Relaxed structures from a DFT study of randomly placed Si atoms on Ti sites in TiSi2 (Fddd); 11.9 per 100 lattice sites, or 36% of the Ti sites

They can include metastable forms, forms that only their symmetry keeps from distorting, and reference structures, such as a clean host or a free molecule. Many lattices were held, and may come from another functional. Learned potentials proposed many of the starting structures, and made any amorphous part.

A periodic cell (165 Si and 45 Ti atoms), relaxed in PBEsol with the lattice free, with forces of up to 0.10 eV/Å left:
210
Lattice="-5.0265 -12.7416 4.6538 4.9762 3.873 12.8118 -11.8069 7.9691 3.9623" pbc="T T T"
Ti -3.567 -2.233 2.119
Si -1.22 -3.58 2.221
Si -1.203 -0.89 2.245
Si -3.552 0.589 2.287
Si -4.01 -5.36 2.903
Si 0.626 0.046 3.646
Ti -7.134 3.687 3.626
Si -4.793 2.333 3.899
Si -7.106 -3.878 4
Si -9.404 5.279 3.959
Si -9.518 2.484 4.108
Si -7.16 -1.293 4.215
Si -4.749 -3.06 4.269
Si -2.436 -1.651 4.336
Si -7.193 1.212 4.305
Ti -4.778 -0.199 4.382
Si -2.315 0.841 4.42
Ti -2.407 -4.279 4.491
Si -4.987 -11.47 4.68
Si -2.448 -6.976 4.684
Si -1.845 3.141 4.724
Si -6.227 -5.858 5.125
Si -5.423 -8.859 5.427
Si -11.003 3.085 5.927
Si -8.371 4.23 5.926
Si -8.653 -4.069 6.019
Si -5.84 3.439 5.973
Si -4.09 -5.777 6.108
Si -3.583 4.482 6.092
Si 0.935 -1.056 6.244
Si -11.054 0.242 6.238
Ti -10.593 5.784 6.192
Si -8.071 6.789 6.206
Si -5.879 -1.704 6.266
Si -8.717 1.334 6.328
Ti -10.699 -2.48 6.429
Si -8.383 -1.332 6.397
Ti -13.231 1.681 6.411
Ti -1.274 -2.418 6.525
Si -13.11 -1.176 6.495
Si -3.464 -0.854 6.461
Si -1.172 0.273 6.456
Si -6.002 0.929 6.503
Ti -3.555 1.898 6.493
Si -10.915 -5.375 6.569
Si -1.146 -5.039 6.607
Si -3.715 -3.44 6.585
Ti -8.536 -6.696 6.656
Si 1.103 1.417 6.724
Si -3.655 -9.633 6.828
Si -8.502 -9.316 6.841
Si -0.834 3.31 6.892
Ti -6.058 -10.843 7.061
Si -6.297 5.485 7.197
Si -6.773 -5.011 7.388
Si -6.484 -8.124 7.537
Si -14.029 -4.358 8.002
Si -4.36 -7.148 8.108
Ti -9.432 3.427 8.142
Si -11.795 4.93 8.316
Ti -7.008 -0.517 8.436
Si -11.798 2.275 8.429
Si 2.571 2.728 8.436
Si -9.443 6.249 8.431
Ti -9.467 -4.598 8.54
Si -14.403 -1.604 8.542
Si -9.494 0.738 8.521
Si -7.147 2.157 8.45
Si -11.824 -3.334 8.586
Si -4.695 -1.879 8.621
Si -9.442 -1.831 8.562
Si 0.144 -1.713 8.561
Ti -11.879 -0.489 8.588
Si -4.653 0.708 8.574
Si -2.143 2.252 8.637
Si -12.031 -6.032 8.717
Si -2.312 -5.867 8.718
Ti -4.635 -4.553 8.692
Si -2.329 -3.192 8.687
Si -6.985 -3.099 8.678
Ti -2.29 -0.453 8.672
Si -4.618 3.305 8.682
Ti -2.336 -8.653 8.777
Si -10.048 -7.416 8.753
Si -0.011 0.708 8.767
Si -7.741 -6.62 9.131
Si -7.564 4.905 9.07
Si -4.358 -10.265 9.171
Si -5.558 7.156 10.017
Si -14.932 -4.337 10.242
Ti -3.39 5.643 10.223
Si -10.719 4.15 10.35
Si -8.189 8.837 10.285
Si -5.759 -6.193 10.544
Si -12.899 -2.106 10.537
Si -8.097 0.405 10.544
Si 1.505 0.828 10.609
Si -8.196 2.947 10.606
Si -5.815 4.34 10.647
Si -0.948 4.427 10.602
Si -10.55 -3.701 10.721
Si -10.523 -1.116 10.729
Si -5.862 -1.099 10.736
Si -13.037 0.434 10.698
Ti -10.57 1.562 10.664
Ti -5.811 1.672 10.665
Si -3.37 2.945 10.745
Si 1.354 3.271 10.738
Si -3.741 -7.829 10.796
Si -8.472 -4.991 10.791
Si -1.346 -3.954 10.824
Si -5.876 -3.683 10.778
Si 0.74 -2.709 10.804
Ti -8.233 -2.395 10.786
Si -3.482 0.313 10.753
Ti -1.017 1.708 10.838
Si -7.766 6.526 10.78
Si -3.458 -5.259 10.865
Ti -3.485 -2.448 10.859
Si -1.145 -1.051 10.934
Ti -1.211 -6.598 10.952
Si -9.327 5.1 12.026
Ti -4.583 7.911 12.342
Si -2.461 6.46 12.416
Ti -9.34 7.802 12.441
Si -6.928 9.204 12.435
Si -9.16 -6.55 12.516
Si -13.934 -3.489 12.622
Si -9.239 0.044 12.604
Si 0.457 0.218 12.659
Ti -11.734 3.552 12.731
Si -4.625 5.158 12.651
Si -6.855 -7.532 12.761
Ti -7.026 -4.812 12.802
Si -11.565 -4.32 12.796
Si -11.804 0.808 12.771
Si -6.858 0.978 12.797
Si -2.35 0.963 12.824
Si -9.373 2.596 12.782
Ti -2.195 3.806 12.846
Si -6.939 -1.886 12.928
Si -11.734 -1.753 12.866
Ti -4.672 -0.446 12.919
Si 2.84 1.238 12.861
Si -4.605 2.436 12.866
Si 0.222 2.741 12.881
Ti 2.587 3.89 12.935
Si 0.2 5.203 12.896
Ti -2.358 -4.561 13.048
Si -4.751 -3.237 12.952
Si -9.204 -3.099 12.954
Ti -6.999 3.812 12.963
Si -6.705 6.523 12.993
Si 0.045 -5.856 13.125
Si -4.635 -5.798 13.05
Si -0.122 -3.283 13.078
Si -2.347 -1.799 13.079
Si -4.303 -8.339 13.181
Si -2.178 -7.167 13.221
Si 1.738 -1.749 13.415
Si -8.754 5.495 14.282
Si -1.498 5.851 14.572
Si -3.858 7.1 14.623
Si -5.747 8.702 14.586
Ti -8.08 10.036 14.583
Si -0.889 0.089 14.703
Si -10.677 -0.121 14.837
Ti -8.3 1.407 14.813
Si -8.313 -4.206 14.915
Ti -10.729 -2.807 14.949
Si -10.632 2.559 14.888
Si -6.124 -5.809 14.952
Si -13.089 -1.378 14.973
Si -8.433 -1.319 14.978
Si -6.113 0.008 15.008
Ti -3.374 1.565 15.009
Si -5.85 2.648 14.976
Si -0.953 2.745 14.981
Si -3.393 4.184 14.968
Si -7.852 7.544 15.04
Si -3.642 -3.852 15.102
Si -1.246 -5.353 15.234
Ti -6.006 -2.68 15.188
Si -3.681 -1.203 15.15
Si -5.749 5.06 15.21
Ti -1.371 -2.537 15.33
Si -1.239 -7.972 15.392
Ti -3.62 -6.64 15.385
Si -8.688 3.696 15.985
Si 0.623 -4.104 16.264
Si -7.564 5.822 16.726
Si -5.103 -4.827 16.858
Si -9.503 0.576 16.931
Si -4.903 0.849 16.914
Si -6.791 10.61 16.883
Si -7.307 -3.784 17.143
Si -9.636 -2.114 17.146
Ti -11.856 -0.711 17.133
Si -6.989 2.299 17.093
Ti -4.531 3.519 17.117
Si -7.189 -1.386 17.175
Si -2.608 -3.816 17.335
Si -4.627 -2.037 17.282
Si -2.438 -6.278 17.676
Si -9.885 3.682 18.052
Si -7.954 0.185 18.805
Si -5.838 -4.117 19.193
Ti -8.307 -2.819 19.29
Si -10.717 -1.468 19.307
Ti -10.55 1.325 19.279

A periodic cell (165 Si and 45 Ti atoms), relaxed in PBEsol with the lattice free:
210
Lattice="-11.8907 -4.2506 -0.0786 2.3437 -12.4969 8.5133 -2.2967 8.5141 13.0258" pbc="T T T"
Si -5.897 -3.242 2.044
Ti -10.616 -6.291 2.117
Si -8.356 -4.853 2.122
Si -10.673 -3.498 2.125
Ti -8.304 -2.141 2.121
Ti -3.493 -1.963 2.118
Si -5.952 -0.699 2.082
Si -1.099 -0.673 2.116
Si -1.11 -3.248 2.187
Si -5.359 -5.495 3.053
Si -3.299 -5.963 4.083
Ti -7.11 -4.036 4.188
Si -2.484 -3.635 4.208
Si -4.836 -2.657 4.176
Si -7.142 -1.273 4.225
Si -2.35 -1.076 4.241
Ti -4.754 0.067 4.216
Ti -9.331 -8.323 4.288
Si -9.403 -5.494 4.266
Si 0.216 -5.347 4.324
Ti -11.848 -4.279 4.273
Si -9.534 -2.853 4.255
Si 0.174 -2.719 4.336
Si -11.845 -1.455 4.261
Si -2.355 1.417 4.303
Si -7.189 -6.711 4.46
Si -8.281 -11.621 6.206
Si -3.701 -0.979 6.236
Si -8.44 1.352 6.185
Ti -10.641 -10.452 6.331
Ti -1.236 -10.181 6.341
Si -3.668 -9.03 6.277
Si 1.058 -8.805 6.291
Si -1.14 -7.532 6.317
Si -1.176 -4.925 6.312
Si -8.393 -3.561 6.343
Ti -5.987 -2.069 6.342
Si -10.843 -7.787 6.364
Si -3.813 -3.569 6.431
Ti -1.329 -2.217 6.374
Si -8.344 -1.061 6.409
Si -5.817 0.675 6.428
Si -1.24 3.125 6.432
Si -8.394 -9.088 6.488
Si -3.385 -6.296 6.46
Si -10.754 -5.057 6.488
Si -10.871 0.572 6.529
Si -1.187 0.622 6.456
Ti -3.589 2.073 6.476
Si -5.979 -6.817 6.566
Si -8.673 -6.64 6.553
Ti -10.703 -2.279 6.564
Si -6.13 -9.838 6.793
Si -6.182 -4.491 7.141
Si -7.695 2.702 7.919
Si -2.552 -0.34 8.208
Si -7.267 -14.116 8.364
Ti -9.454 -12.574 8.36
Si -7.025 -11.528 8.39
Si -9.44 -15.413 8.485
Si -2.335 -13.709 8.465
Ti 0.018 -12.413 8.461
Si -9.477 -9.814 8.502
Si 0.066 -9.59 8.512
Ti -2.455 -8.206 8.46
Si 0 -6.972 8.511
Ti -0.075 -4.272 8.537
Si -2.466 -3.067 8.53
Si -7.085 -2.527 8.523
Si -4.802 -1.401 8.545
Si -11.99 -0.816 8.493
Ti -7.175 0.134 8.507
Si -9.775 1.525 8.543
Si -4.419 -11.94 8.631
Si -2.187 -10.936 8.561
Si -4.775 -9.266 8.649
Si -11.947 -3.338 8.643
Si -9.495 -0.994 8.563
Si -4.674 1.305 8.638
Ti -7.276 -8.029 8.662
Si -2.233 -5.582 8.681
Si -7.946 -5.438 8.741
Si -9.432 -3.534 8.691
Si -0.009 -1.642 8.65
Si -2.506 2.826 8.712
Ti -4.687 4.128 8.674
Si -4.858 -6.797 8.847
Si -4.542 -4.392 9.042
Si -9.861 -7.161 9.266
Si -6.401 2.267 10.011
Ti -8.22 -10.647 10.544
Si -8.31 -13.363 10.603
Ti -3.566 -10.367 10.636
Si -10.609 -9.397 10.604
Si 1.225 -7.679 10.64
Ti -8.237 -1.93 10.631
Si -1.38 -0.446 10.555
Si -8.421 3.439 10.615
Si -5.923 -11.88 10.71
Si -1.143 -11.718 10.652
Ti 1.205 -10.408 10.667
Si -5.997 -9.314 10.711
Si -1.169 -9.056 10.66
Si -5.726 -3.054 10.685
Si -5.813 -0.565 10.669
Si -10.797 -0.462 10.657
Si -3.499 0.964 10.741
Si -3.467 -7.656 10.765
Ti -1.083 -6.319 10.81
Si -10.591 -3.14 10.777
Si -2.944 -2.471 10.85
Si -8.433 0.737 10.816
Si -13.057 0.776 10.81
Ti -1.068 2.174 10.782
Si -5.448 5.395 10.771
Si -6.2 -6.777 10.932
Si -3.306 -5.102 10.947
Si -0.801 -3.682 10.88
Ti -10.695 2.176 10.851
Si -3.487 3.531 10.935
Si -8.513 -8.134 11.13
Si -10.625 -5.686 11.063
Si -7.599 -4.655 11.097
Si -6.725 1.546 12.42
Si -7.495 4.485 12.544
Si -9.508 -11.37 12.656
Si -4.707 -11.089 12.773
Si -2.41 -9.648 12.814
Ti -4.836 -8.218 12.799
Ti -11.809 -4.132 12.781
Si -9.362 -2.838 12.837
Si -4.496 -2.551 12.823
Si -7.048 -1.007 12.78
Ti -7.217 -12.534 12.864
Si -7.162 -9.761 12.865
Ti 0.014 -8.34 12.874
Si -2.428 -6.955 12.926
Si -11.78 -6.915 12.87
Si -9.158 -5.283 12.94
Si -11.905 -1.426 12.911
Si -2.271 -1.163 12.886
Ti -4.661 0.086 12.942
Si -2.309 1.385 12.909
Si -9.488 3.101 12.917
Si -9.612 5.826 12.874
Si -10.02 -8.617 13.039
Si -4.623 -5.465 12.991
Ti -2.248 -4.045 12.953
Si -9.764 -0.188 12.976
Si -11.918 1.405 12.957
Ti -11.8 4.165 13.011
Si -4.52 5.748 12.995
Si -7.333 -7.249 13.123
Si -0.105 -5.629 13.074
Si -2.284 7.04 13.058
Si -6.542 -3.899 13.179
Ti -2.291 4.216 13.174
Si -4.482 2.615 13.304
Si -8.255 1.601 14.337
Si -6.064 4.096 14.362
Si -10.86 -11.074 14.848
Si -8.451 -8.784 14.85
Si -3.588 -8.991 14.946
Si -1.336 -7.739 14.982
Si -10.614 -4.869 14.989
Si -8.236 -3.366 15.013
Ti -5.896 -1.972 14.966
Ti -10.498 -1.935 15.043
Si -3.45 -0.885 15.006
Si -8.228 -0.752 14.973
Si -0.97 0.816 15.03
Si -5.87 -7.321 15.073
Si -3.565 -3.431 15.148
Ti -1.128 -1.97 15.052
Si -12.635 -0.436 15.082
Si -10.648 -7.39 15.178
Ti -3.504 -6.212 15.174
Ti -8.258 -6.126 15.181
Si -1.182 -4.691 15.156
Si -10.498 0.916 15.152
Si -2.845 2.536 15.232
Si -5.818 -4.751 15.317
Si -4.772 1.058 15.45
Si -6.971 -0.245 17.02
Ti -7.284 -8.194 17.131
Si -11.982 -5.267 17.053
Si -11.822 -2.632 17.122
Si -4.62 -1.188 17.129
Ti -2.382 0.344 17.083
Si -9.652 -9.508 17.17
Si 0.143 -6.981 17.218
Si -1.984 -5.769 17.218
Ti -9.425 -4.105 17.185
Si -7.06 -2.841 17.164
Si -2.392 -2.584 17.244
Si -4.725 -7.463 17.301
Si -9.536 -6.88 17.31
Si -4.504 -5.061 17.295
Si -7.165 -5.488 17.36
Ti -0.067 -3.948 17.368
Si -9.267 -1.441 17.418
Si -10.72 -5.646 19.105
Ti -5.753 -6.219 19.35
Si -5.949 -3.076 19.331
Si -10.61 -9.014 19.371
Si -8.286 -7.621 19.378
Si -3.814 -4.264 19.387
Si -1.099 -2.81 19.433
Si -1.222 -5.215 19.45
Si -8.03 -4.625 19.526
